Relaxed structures: I4/mmm Sm2O2Te(101) on P63/mmc MoSe2(0001)

3 cells of Sm2O2Te(101) on 8 of MoSe2(0001), with [13-1] along [5-4-10]; the film is strained by −0.4% and −4.2% in the plane and +2.8% along its normal. The learned potential PET-MAD placed the film on the substrate, for up to three pairs of terminations. DFT then relaxed up to 6 Å on each side of the interface, with the rest of the substrate held and the rest of the film rigid, and the same atoms of each slab alone.

The interface (32 Mo, 30 O, 64 Se, 30 Sm and 15 Te atoms), relaxed in r2SCAN+rVV10:
171
Lattice="-1.655 8.5995 0 -8.2749 -2.8665 0 0 0 57.6" pbc="T T F"
Se -6.615 -1.911 7.194
Se -8.27 0.955 7.194
Se -4.96 0.955 7.194
Se -1.65 0.955 7.194
Se -6.615 3.822 7.194
Se -3.305 3.822 7.194
Se -4.96 6.688 7.194
Se -1.65 6.688 7.194
Mo -8.272 -0.956 8.848
Mo -4.962 -0.956 8.848
Mo -6.617 1.91 8.848
Mo -3.307 1.91 8.848
Mo -8.272 4.777 8.848
Mo -4.962 4.777 8.848
Mo -1.652 4.777 8.848
Mo -3.307 7.643 8.848
Se -6.617 -1.912 10.497
Se -8.273 0.954 10.497
Se -4.963 0.954 10.497
Se -1.653 0.954 10.497
Se -6.617 3.821 10.497
Se -3.308 3.821 10.497
Se -4.963 6.687 10.497
Se -1.653 6.687 10.497
Se -8.275 -0.956 13.782
Se -4.965 -0.956 13.782
Se -6.62 1.911 13.782
Se -3.31 1.911 13.782
Se -8.275 4.777 13.782
Se -4.965 4.777 13.782
Se -1.655 4.778 13.782
Se -3.31 7.644 13.782
Mo -6.62 -1.911 15.442
Mo -8.275 0.956 15.442
Mo -4.965 0.956 15.442
Mo -1.655 0.956 15.442
Mo -6.62 3.822 15.442
Mo -3.31 3.822 15.442
Mo -4.965 6.689 15.442
Mo -1.655 6.689 15.442
Se -8.275 -0.956 17.101
Se -4.965 -0.956 17.101
Se -6.62 1.911 17.101
Se -3.31 1.911 17.101
Se -8.275 4.777 17.101
Se -4.965 4.777 17.101
Se -1.655 4.778 17.101
Se -3.31 7.644 17.101
Se -6.62 -1.911 20.345
Se -8.275 0.956 20.345
Se -4.965 0.956 20.345
Se -1.655 0.956 20.345
Se -6.62 3.822 20.345
Se -3.31 3.822 20.345
Se -4.965 6.689 20.345
Se -1.655 6.689 20.345
Mo -8.275 -0.956 22.004
Mo -4.965 -0.956 22.004
Mo -6.62 1.911 22.004
Mo -3.31 1.911 22.004
Mo -8.275 4.777 22.004
Mo -4.965 4.777 22.004
Mo -1.655 4.778 22.004
Mo -3.31 7.644 22.004
Se -6.62 -1.911 23.664
Se -8.275 0.956 23.664
Se -4.965 0.956 23.664
Se -1.655 0.956 23.664
Se -6.62 3.822 23.664
Se -3.31 3.822 23.664
Se -4.965 6.689 23.664
Se -1.655 6.689 23.664
Se -8.266 -0.967 26.869
Se -4.973 -0.966 26.87
Se -6.61 1.912 26.877
Se -3.307 1.911 26.853
Se -8.275 4.771 26.87
Se -4.976 4.774 26.868
Se -1.656 4.772 26.879
Se -3.313 7.648 26.878
Mo -6.622 -1.932 28.537
Mo -8.263 0.934 28.521
Mo -4.936 0.949 28.52
Mo -1.667 0.98 28.527
Mo -6.631 3.835 28.538
Mo -3.33 3.805 28.524
Mo -4.979 6.682 28.521
Mo -1.644 6.694 28.53
Se -1.661 4.756 30.139
Se -8.266 -0.963 30.195
Se -4.973 -0.959 30.187
Se -6.598 1.9 30.155
Se -3.31 1.917 30.198
Se -8.278 4.768 30.211
Se -4.968 4.778 30.195
Se -3.321 7.658 30.154
Sm -6.303 0.605 33.08
Sm -1.33 5.398 33.145
Sm -4.649 7.293 33.068
O -4.114 0.575 33.236
O -7.424 2.491 33.277
O -2.455 7.266 33.277
Te -0.878 2.372 34.269
Te -4.175 4.274 34.268
Te -7.496 6.183 34.252
O -2.688 -0.767 35.203
O -5.987 1.143 35.209
O -9.285 3.085 35.265
Sm -3.76 1.185 35.457
Sm -7.056 3.103 35.483
Sm -2.112 7.89 35.481
Sm -6.814 -0.286 36.79
Sm -1.85 4.496 36.8
Sm -5.164 6.405 36.788
O -4.576 -0.227 37.16
O -7.882 1.677 37.166
O -2.932 6.462 37.166
Te -1.434 1.424 38.108
Te -4.744 3.335 38.108
Te -8.054 5.246 38.108
O -6.558 0.178 39.07
O -1.593 4.956 39.07
O -4.903 6.867 39.07
Sm -4.36 0.082 39.463
Sm -7.67 1.993 39.463
Sm -2.705 6.77 39.463
Sm -7.393 -1.123 40.67
Sm -2.428 3.654 40.67
Sm -5.738 5.565 40.67
O -5.195 -1.221 41.062
O -8.504 0.69 41.062
O -3.54 5.468 41.062
Te -2.032 0.389 42.02
Te -5.341 2.3 42.02
Te -8.652 4.211 42.02
O -7.155 -0.856 42.982
O -2.191 3.922 42.982
O -5.5 5.833 42.982
Sm -4.957 -0.953 43.375
Sm -8.267 0.958 43.375
Sm -3.302 5.736 43.375
Sm -7.99 -2.158 44.582
Sm -3.026 2.62 44.582
Sm -6.336 4.531 44.582
O -0.827 2.522 44.975
O -4.137 4.433 44.975
O -7.447 6.344 44.975
Te -2.629 -0.645 45.932
Te -5.939 1.266 45.932
Te -9.249 3.177 45.932
O -7.766 -1.841 46.803
O -2.801 2.937 46.803
O -6.111 4.848 46.803
Sm -5.551 -1.823 47.126
Sm -0.586 2.955 47.126
Sm -3.896 4.866 47.126
Sm -3.61 1.533 48.413
Sm -6.92 3.444 48.413
Sm -1.955 8.222 48.413
O -1.418 1.51 48.635
O -4.728 3.421 48.635
O -8.038 5.332 48.635
Te -6.508 0.347 49.618
Te -1.543 5.124 49.618
Te -4.853 7.035 49.618
O -8.18 -2.557 50.619
Sm -1.061 2.129 50.611
O -3.215 2.22 50.619
Sm -4.371 4.04 50.611
O -6.525 4.131 50.619
Sm -7.681 5.951 50.611

The strained slab of I4/mmm Sm2O2Te(101) alone (30 O, 30 Sm and 15 Te atoms), relaxed in r2SCAN+rVV10:
75
Lattice="-1.655 8.5995 0 -8.2749 -2.8665 0 0 0 30.24" pbc="T T F"
O -4.133 0.541 6.323
Sm -6.328 0.562 6.3
O -7.443 2.452 6.323
Sm -1.363 5.339 6.3
O -2.478 7.229 6.323
Sm -4.673 7.25 6.3
Te -0.878 2.356 7.379
Te -4.188 4.267 7.379
Te -7.498 6.178 7.378
O -2.67 -0.747 8.343
O -5.98 1.164 8.343
O -9.29 3.075 8.343
Sm -3.746 1.213 8.594
Sm -7.056 3.124 8.594
Sm -2.091 7.901 8.594
Sm -6.821 -0.294 9.918
Sm -1.856 4.484 9.918
Sm -5.166 6.395 9.918
O -4.575 -0.223 10.26
O -7.884 1.688 10.26
O -2.92 6.465 10.26
Te -1.43 1.431 11.204
Te -4.74 3.342 11.204
Te -8.05 5.253 11.204
O -6.554 0.186 12.166
O -1.589 4.963 12.166
O -4.899 6.874 12.166
Sm -4.355 0.089 12.559
Sm -7.665 2 12.559
Sm -2.7 6.777 12.559
Sm -7.389 -1.116 13.766
Sm -2.424 3.661 13.766
Sm -5.734 5.572 13.766
O -5.19 -1.214 14.159
O -8.5 0.697 14.159
O -3.535 5.475 14.159
Te -2.027 0.397 15.116
Te -5.337 2.308 15.116
Te -8.647 4.218 15.116
O -7.151 -0.849 16.078
O -2.186 3.929 16.078
O -5.496 5.84 16.078
Sm -4.952 -0.946 16.471
Sm -8.262 0.966 16.471
Sm -3.297 5.743 16.471
Sm -7.986 -2.151 17.678
Sm -3.021 2.627 17.678
Sm -6.331 4.538 17.678
O -0.822 2.53 18.071
O -4.132 4.441 18.071
O -7.442 6.352 18.071
Te -2.624 -0.638 19.028
Te -5.934 1.273 19.028
Te -9.244 3.184 19.028
O -7.762 -1.833 19.899
O -2.797 2.944 19.899
O -6.107 4.855 19.899
Sm -5.546 -1.816 20.222
Sm -0.581 2.962 20.222
Sm -3.891 4.873 20.222
Sm -3.605 1.541 21.509
Sm -6.915 3.452 21.509
Sm -1.95 8.229 21.509
O -1.413 1.518 21.731
O -4.723 3.429 21.731
O -8.033 5.34 21.731
Te -6.503 0.354 22.714
Te -1.538 5.132 22.714
Te -4.848 7.043 22.714
O -8.175 -2.55 23.715
Sm -1.056 2.136 23.707
O -3.21 2.227 23.715
Sm -4.366 4.047 23.707
O -6.52 4.138 23.715
Sm -7.676 5.958 23.707
